Relaxed structures: Fm-3m HoS(100) on P-4m2 AlGaAs2(100) [zincblende (110)]

3 cells of HoS(100) on 2 of AlGaAs2(100), with [011] along [010]; the film is strained by +3.5% and −2.0% in the plane and +0.1% along its normal. The learned potential PET-MAD placed the film on the substrate, for up to three pairs of terminations. DFT then relaxed up to 6 Å on each side of the interface, with the rest of the substrate held and the rest of the film rigid, and the same atoms of each slab alone.

The interface (12 Al, 24 As, 12 Ga, 15 Ho and 15 S atoms), relaxed in r2SCAN+rVV10:
78
Lattice="3.9959 0 0 0 11.3438 0 0 0 50.4" pbc="T T F"
As 3.987 1.241 7.008
As 3.987 6.913 7.008
Al 1.989 2.427 7.665
Al 1.989 8.099 7.665
Ga 0 0.022 9.156
As 1.997 4.26 9.247
Ga 0 5.694 9.156
As 1.997 9.932 9.247
As 3.993 1.405 11.222
Al 1.996 2.828 11.247
As 3.993 7.076 11.222
Al 1.996 8.499 11.247
Ga 0 0 13.233
As 1.998 4.251 13.233
Ga 0 5.672 13.233
As 1.998 9.923 13.233
As 0 1.421 15.231
Al 1.998 2.836 15.231
As 0 7.093 15.231
Al 1.998 8.508 15.231
Ga 0 0 17.229
As 1.998 4.251 17.229
Ga 0 5.672 17.229
As 1.998 9.923 17.229
As 0 1.421 19.227
Al 1.998 2.836 19.227
As 0 7.093 19.227
Al 1.998 8.508 19.227
Ga 0 0 21.225
As 1.998 4.251 21.225
Ga 0 5.672 21.225
As 1.998 9.923 21.225
As 0 1.421 23.223
Al 1.998 2.836 23.223
As 0 7.093 23.223
Al 1.998 8.508 23.223
Ga 0 11.232 25.144
As 1.998 4.35 25.189
Ga 0 5.769 25.296
As 1.998 9.814 25.295
As 3.995 1.401 26.997
Al 1.997 2.778 27.023
As 3.995 7.051 27.465
Al 1.998 8.546 27.454
Ga 3.995 0.347 29.18
As 1.997 3.776 29.246
Ga 3.995 5.324 29.315
As 1.997 10.145 29.416
Ho 1.997 1.512 31.151
Ho 1.997 5.305 31.67
Ho 1.997 9.23 32.126
S 3.995 3.37 32.231
S 3.995 7.322 32.159
S 3.995 11.116 32.315
S 1.997 5.362 34.8
S 1.996 1.588 34.92
Ho 3.994 3.465 34.877
Ho 3.995 7.268 34.893
S 1.997 9.148 34.901
Ho 3.994 11.033 34.955
Ho 1.998 1.589 37.648
S 3.996 3.48 37.648
Ho 1.998 5.37 37.648
S 3.996 7.261 37.648
Ho 1.998 9.152 37.648
S 3.996 11.042 37.648
S 1.996 1.59 40.365
Ho 3.995 3.479 40.43
S 1.996 5.371 40.365
Ho 3.995 7.261 40.43
S 1.996 9.152 40.365
Ho 3.995 11.042 40.43
Ho 1.996 1.59 42.994
Ho 1.996 5.371 42.994
Ho 1.996 9.152 42.994
S 3.994 3.482 43.292
S 3.994 7.263 43.292
S 3.994 11.044 43.292

The strained slab of Fm-3m HoS(100) alone (15 Ho and 15 S atoms), relaxed in r2SCAN+rVV10:
30
Lattice="3.9959 0 0 0 11.3438 0 0 0 25.6" pbc="T T F"
S 0.006 3.465 7.197
S 0.006 7.246 7.197
S 0.006 11.027 7.197
Ho 2.004 1.574 7.567
Ho 2.004 5.355 7.567
Ho 2.004 9.136 7.567
Ho 0.007 3.464 10.038
Ho 0.007 7.245 10.038
Ho 0.007 11.027 10.038
S 2.005 1.574 10.149
S 2.005 5.355 10.149
S 2.005 9.136 10.149
Ho 2.005 1.574 12.801
S 0.007 3.464 12.801
Ho 2.005 5.355 12.801
S 0.007 7.245 12.801
Ho 2.005 9.136 12.801
S 0.007 11.027 12.801
S 2.004 1.574 15.518
S 2.004 5.356 15.518
S 2.004 9.137 15.518
Ho 0.007 3.464 15.583
Ho 0.007 7.245 15.583
Ho 0.007 11.026 15.583
Ho 2.004 1.574 18.146
Ho 2.004 5.355 18.146
Ho 2.004 9.137 18.146
S 0.006 3.466 18.445
S 0.006 7.247 18.445
S 0.006 11.028 18.445

The interface (12 Al, 24 As, 12 Ga, 15 Ho and 15 S atoms), relaxed in r2SCAN+rVV10:
78
Lattice="3.9959 0 0 0 11.3438 0 0 0 50.4" pbc="T T F"
As 1.995 4.082 7.057
As 1.995 9.754 7.057
Ga 3.993 5.254 7.749
Ga 3.993 10.925 7.749
Al 1.998 2.847 9.189
Al 1.998 8.518 9.189
As 3.994 1.431 9.307
As 3.994 7.103 9.307
As 2.001 4.216 11.261
Ga 0.004 5.654 11.305
As 2.001 9.888 11.261
Ga 0.004 11.325 11.305
As 0 1.421 13.283
Al 1.998 2.836 13.283
As 0 7.093 13.283
Al 1.998 8.508 13.283
Ga 0 0 15.281
As 1.998 4.251 15.281
Ga 0 5.672 15.281
As 1.998 9.923 15.281
As 0 1.421 17.279
Al 1.998 2.836 17.279
As 0 7.093 17.279
Al 1.998 8.508 17.279
Ga 0 0 19.277
As 1.998 4.251 19.277
Ga 0 5.672 19.277
As 1.998 9.923 19.277
As 0 1.421 21.275
Al 1.998 2.836 21.275
As 0 7.093 21.275
Al 1.998 8.508 21.275
Ga 0 0 23.273
As 1.998 4.251 23.273
Ga 0 5.672 23.273
As 1.998 9.923 23.273
Al 1.997 2.812 25.247
As 3.995 1.392 25.291
As 3.995 7.127 25.269
Al 1.997 8.549 25.321
As 1.996 4.233 27.209
Ga 3.994 5.633 27.199
Ga 3.994 0.054 27.362
As 1.996 9.95 27.389
Al 1.995 8.302 29.215
Al 1.995 2.893 29.267
As 3.993 6.886 29.346
As 3.993 1.391 29.41
Ho 3.993 3.732 31.502
S 1.995 9.414 31.666
Ho 3.993 0.027 32.013
Ho 3.993 7.481 32.133
S 1.995 1.894 32.236
S 1.995 5.587 32.172
S 3.992 3.733 34.738
Ho 1.994 9.389 34.702
Ho 1.994 5.691 34.831
S 3.992 7.53 34.808
S 3.992 11.272 34.759
Ho 1.994 1.778 34.855
S 1.993 1.843 37.514
Ho 3.991 3.734 37.514
S 1.993 5.624 37.514
Ho 3.991 7.515 37.514
S 1.993 9.405 37.514
Ho 3.991 11.296 37.514
S 3.99 3.734 40.231
S 3.99 7.516 40.231
S 3.99 11.297 40.231
Ho 1.993 1.842 40.296
Ho 1.993 5.624 40.296
Ho 1.993 9.405 40.296
Ho 3.99 3.734 42.86
Ho 3.99 7.515 42.86
Ho 3.99 11.297 42.86
S 1.992 1.845 43.158
S 1.992 5.626 43.158
S 1.992 9.407 43.158
